Relaxed structures: F-43m CdSe(111)A on P63/mmc MoS2(0001)

4 cells of CdSe(111)A on 7 of MoS2(0001), with [1-10] along [5-4-10]; the film is strained by −2.8% and −2.8% in the plane and +2.5% along its normal. The learned potential PET-MAD placed the film on the substrate, for up to three pairs of terminations. DFT then relaxed up to 6 Å on each side of the interface, with the rest of the substrate held and the rest of the film rigid, and the same atoms of each slab alone.

The strained slab of F-43m CdSe(111)A alone (28 Cd and 28 Se atoms), relaxed in r2SCAN+rVV10:
56
Lattice="-1.5874 8.2483 0 -6.3495 -5.4989 0 0 0 38.4" pbc="T T F"
Cd -4.16 -0.828 7.642
Cd -0.704 2.136 7.641
Cd -5.039 3.634 7.64
Se -6.687 -0.858 7.704
Se -3.298 1.653 7.729
Se -7.389 2.68 7.701
Se -3.781 5.832 7.702
Cd -6.497 -1.088 10.343
Cd -7.285 2.973 10.34
Cd -4.067 5.768 10.341
Cd -3.3 1.642 10.394
Se -4.893 -2.954 11.314
Se -1.72 -0.197 11.371
Se -5.68 1.176 11.371
Se -2.51 3.928 11.371
Cd -4.888 -2.954 13.99
Cd -1.714 -0.205 13.99
Cd -5.682 1.17 13.99
Cd -2.507 3.919 13.99
Se -4.095 -0.663 14.971
Se -0.92 2.087 14.971
Se -4.888 3.462 14.971
Se -1.714 6.211 14.971
Cd -4.095 -0.663 17.606
Cd -0.92 2.086 17.606
Cd -4.888 3.461 17.606
Cd -1.714 6.21 17.606
Se -6.476 -1.121 18.586
Se -3.301 1.629 18.586
Se -7.269 3.003 18.586
Se -4.095 5.753 18.586
Cd -6.476 -1.122 21.221
Cd -3.301 1.628 21.221
Cd -7.27 3.003 21.221
Cd -4.095 5.752 21.221
Se -4.888 -2.954 22.201
Se -1.714 -0.204 22.201
Se -5.682 1.17 22.201
Se -2.507 3.92 22.201
Cd -4.888 -2.954 24.836
Cd -1.714 -0.205 24.836
Cd -5.682 1.17 24.836
Cd -2.507 3.919 24.836
Se -4.093 -0.664 25.507
Se -0.918 2.084 25.897
Se -4.893 3.46 25.901
Se -1.714 6.213 25.897
Cd -4.113 -0.699 27.986
Cd -0.819 1.946 28.598
Cd -5.06 3.41 28.604
Cd -1.664 6.351 28.6
Se -6.384 -1.119 29.445
Se -3.344 1.511 29.422
Se -4.166 5.812 29.439
Se -7.28 2.987 29.84
Cd -4.095 -0.675 30.755

The interface (28 Cd, 28 Mo, 56 S and 28 Se atoms), relaxed in r2SCAN+rVV10:
140
Lattice="-1.5874 8.2483 0 -6.3495 -5.4989 0 0 0 64" pbc="T T F"
S -6.351 -1.832 7.57
S -3.176 -1.832 7.57
S -4.763 0.918 7.57
S -1.589 0.918 7.57
S -6.351 3.667 7.57
S -3.176 3.667 7.57
S -1.589 6.417 7.57
Mo -6.352 -3.666 9.125
Mo -4.764 -0.916 9.125
Mo -1.59 -0.916 9.125
Mo -6.352 1.833 9.125
Mo -3.177 1.833 9.125
Mo -4.764 4.583 9.125
Mo -1.59 4.583 9.125
S -6.352 -1.831 10.681
S -3.177 -1.831 10.681
S -4.764 0.918 10.681
S -1.589 0.918 10.681
S -6.352 3.668 10.681
S -3.177 3.668 10.681
S -1.589 6.417 10.681
S -6.349 -3.666 13.731
S -4.762 -0.916 13.731
S -1.587 -0.916 13.731
S -6.349 1.833 13.731
S -3.175 1.833 13.731
S -4.762 4.582 13.731
S -1.587 4.582 13.731
Mo -6.349 -1.833 15.287
Mo -3.175 -1.833 15.287
Mo -4.762 0.916 15.287
Mo -1.587 0.916 15.287
Mo -6.349 3.666 15.287
Mo -3.175 3.666 15.287
Mo -1.587 6.415 15.287
S -6.349 -3.666 16.842
S -4.762 -0.916 16.842
S -1.587 -0.916 16.842
S -6.349 1.833 16.842
S -3.175 1.833 16.842
S -4.762 4.582 16.842
S -1.587 4.582 16.842
S -6.349 -1.833 19.932
S -3.175 -1.833 19.932
S -4.762 0.916 19.932
S -1.587 0.916 19.932
S -6.349 3.666 19.932
S -3.175 3.666 19.932
S -1.587 6.415 19.932
Mo -6.349 -3.666 21.488
Mo -4.762 -0.916 21.488
Mo -1.587 -0.916 21.488
Mo -6.349 1.833 21.488
Mo -3.175 1.833 21.488
Mo -4.762 4.582 21.488
Mo -1.587 4.582 21.488
S -6.349 -1.833 23.044
S -3.175 -1.833 23.044
S -4.762 0.916 23.044
S -1.587 0.916 23.044
S -6.349 3.666 23.044
S -3.175 3.666 23.044
S -1.587 6.415 23.044
S -6.352 -3.64 26.095
S -4.766 -0.892 26.092
S -1.591 -0.9 26.099
S -6.363 1.866 26.098
S -3.177 1.861 26.085
S -4.767 4.609 26.096
S -1.583 4.613 26.099
Mo -4.766 0.949 27.635
Mo -1.596 0.939 27.64
Mo -3.173 3.69 27.642
Mo -6.349 -1.808 27.655
Mo -3.182 -1.809 27.655
Mo -6.354 3.696 27.656
Mo -1.591 6.441 27.661
S -6.367 -3.647 29.198
S -4.765 -0.868 29.19
S -1.596 -0.888 29.212
S -6.348 1.862 29.211
S -3.179 1.859 29.201
S -4.753 4.602 29.2
S -1.59 4.603 29.213
Se -4.799 -2.599 31.861
Cd -4.058 -0.488 33.372
Cd -0.656 2.514 33.365
Cd -4.936 3.954 33.367
Se -3.218 1.991 34.07
Cd -1.629 6.61 34.457
Se -5.585 -4.781 34.742
Se -6.348 -0.782 34.715
Se -4.07 6.087 34.724
Cd -3.218 2.032 37.01
Cd -5.598 -4.84 37.331
Cd -2.43 -2.093 37.319
Cd -6.391 -0.723 37.312
Se -4.807 -2.555 38.226
Se -1.632 0.195 38.226
Se -5.601 1.569 38.226
Se -2.426 4.319 38.226
Cd -4.807 -2.555 40.86
Cd -1.632 0.194 40.86
Cd -5.601 1.569 40.86
Cd -2.426 4.318 40.86
Se -4.013 -0.263 41.841
Se -0.839 2.486 41.841
Se -4.807 3.861 41.841
Se -1.632 6.61 41.841
Cd -4.014 -0.264 44.476
Cd -0.839 2.485 44.476
Cd -4.807 3.86 44.476
Cd -1.633 6.609 44.476
Se -5.601 -4.846 45.456
Se -2.426 -2.096 45.456
Se -6.394 -0.722 45.456
Se -3.22 2.028 45.456
Cd -5.601 -4.847 48.091
Cd -2.426 -2.097 48.091
Cd -6.395 -0.722 48.091
Cd -3.22 2.027 48.091
Se -4.807 -2.555 49.072
Se -1.632 0.195 49.072
Se -5.601 1.569 49.072
Se -2.426 4.319 49.072
Cd -4.803 -2.549 51.703
Cd -1.645 0.19 51.703
Cd -5.591 1.556 51.703
Cd -2.426 4.315 51.706
Se -4.014 -0.269 52.651
Se -0.829 2.47 52.7
Se -4.823 3.853 52.702
Se -1.627 6.623 52.699
Cd -4.01 -0.27 55.294
Cd -1.131 2.815 55.291
Cd -4.369 3.938 55.291
Cd -1.777 6.182 55.288
Se -6.329 -0.716 56.45
Se -2.466 -2.055 56.452
Se -3.241 1.96 56.455

The strained slab of F-43m CdSe(111)A alone (28 Cd and 28 Se atoms), relaxed in r2SCAN+rVV10:
56
Lattice="-1.5874 8.2483 0 -6.3495 -5.4989 0 0 0 38.4" pbc="T T F"
Se -4.807 -2.528 6.852
Cd -4.087 -0.454 8.461
Cd -0.616 2.556 8.456
Cd -4.954 4.066 8.459
Se -3.222 2.054 9.156
Cd -1.624 6.642 9.594
Se -5.576 -4.746 9.835
Se -2.487 -2.079 9.833
Se -6.35 -0.749 9.835
Cd -3.222 2.045 12.056
Cd -5.601 -4.824 12.43
Cd -2.43 -2.08 12.429
Cd -6.393 -0.706 12.43
Se -4.809 -2.536 13.318
Se -1.634 0.214 13.318
Se -5.603 1.588 13.318
Se -2.428 4.338 13.318
Cd -4.809 -2.536 15.953
Cd -1.634 0.213 15.953
Cd -5.603 1.588 15.953
Cd -2.428 4.337 15.953
Se -4.015 -0.245 16.933
Se -0.84 2.505 16.933
Se -4.809 3.88 16.933
Se -1.634 6.629 16.933
Cd -4.015 -0.245 19.568
Cd -0.841 2.504 19.568
Cd -4.809 3.879 19.568
Cd -1.634 6.628 19.568
Se -5.603 -4.827 20.549
Se -2.428 -2.078 20.549
Se -6.396 -0.703 20.549
Se -3.221 2.047 20.549
Cd -5.603 -4.828 23.183
Cd -2.428 -2.078 23.183
Cd -6.396 -0.704 23.183
Cd -3.222 2.046 23.183
Se -4.809 -2.536 24.164
Se -1.634 0.214 24.164
Se -5.603 1.588 24.164
Se -2.428 4.338 24.164
Cd -4.805 -2.531 26.795
Cd -1.647 0.209 26.796
Cd -5.593 1.575 26.795
Cd -2.428 4.334 26.798
Se -4.016 -0.25 27.743
Se -0.831 2.489 27.792
Se -4.825 3.872 27.794
Se -1.629 6.642 27.791
Cd -4.011 -0.251 30.386
Cd -1.133 2.834 30.384
Cd -4.371 3.956 30.384
Cd -1.779 6.201 30.38
Se -2.468 -2.036 31.545
Se -6.331 -0.697 31.542
Se -3.243 1.979 31.548
